Relaxed surfaces of MoTe2As2 (P3m1)

Miller indices refer to the conventional cell with roughly a = 3.6 Å, c = 12.2 Å. A slab's termination, or an adsorbate's site, needn't be the most stable one. Unless it was free, the lattice is the bulk crystal's, which may come from another functional.

A (0001) slab (2 As, 1 Mo and 2 Te atoms), relaxed in r2SCAN with the first atom held:
5
Lattice="3.5742 0 0 -1.7871 3.0953 0 0 0 23.19" pbc="T T F"
Te 0 0 10.861
Te 0 0 7.291
Mo 0 2.064 9.075
As 0 2.064 14.514
As 1.787 1.032 15.883

A (01-13) slab (24 As, 12 Mo and 24 Te atoms), relaxed in r2SCAN with the first 26 atoms held:
60
Lattice="7.1483 0 0 -1.7871 15.5599 0 0 0 29.4821" pbc="T T F"
Mo 0 2.471 11.667
Mo 3.574 2.471 11.667
Te 1.787 0.423 11.905
Te 5.361 0.423 11.905
Te 0 5.135 12.257
Te 3.574 5.135 12.257
As 0 10.543 13.379
As 3.574 10.543 13.379
As 1.787 12.257 13.39
As 5.361 12.257 13.39
Mo 1.787 4.318 14.151
Mo 5.361 4.318 14.151
Te 0 2.27 14.389
Te 3.574 2.27 14.389
Te 1.787 6.983 14.741
Te 5.361 6.983 14.741
As 1.787 12.39 15.863
As 5.361 12.39 15.863
As 0 14.105 15.873
As 3.574 14.105 15.873
Mo 0 6.165 16.635
Mo 3.574 6.165 16.635
Te 1.787 4.117 16.872
Te 5.361 4.117 16.872
Te 0 8.83 17.225
Te 3.574 8.83 17.225
Te 0.003 1.162 7.415
Te 1.788 15.205 7.599
As 0 6.339 8.393
As 3.575 6.345 8.389
As 1.786 7.896 8.651
As 5.363 7.897 8.653
Te 5.365 14.543 8.942
Mo 2.128 0.92 9.376
Mo 5.025 0.919 9.375
Te 1.802 3.465 9.775
Te 5.346 3.464 9.776
As -0.002 10.236 10.917
As 3.577 10.236 10.916
As 1.787 8.532 11.074
As 5.361 8.528 11.078
As -0.001 0.691 18.022
As 3.575 0.693 18.02
As 0.001 14.564 18.323
As 3.573 14.559 18.32
Mo 5.361 8.033 19.119
Mo 1.787 8.065 19.177
Te -0.031 5.984 19.336
Te 3.606 5.983 19.336
Te 1.787 10.784 19.404
Te 5.362 10.722 19.894
As -0.006 1.566 20.374
As 3.58 1.568 20.373
As 1.787 3.13 20.549
As 5.361 3.15 20.595
Mo 0.339 9.647 21.335
Mo 3.236 9.647 21.335
Te 1.787 7.456 21.844
Te 5.362 7.961 21.924
Te 1.788 10.956 23.107
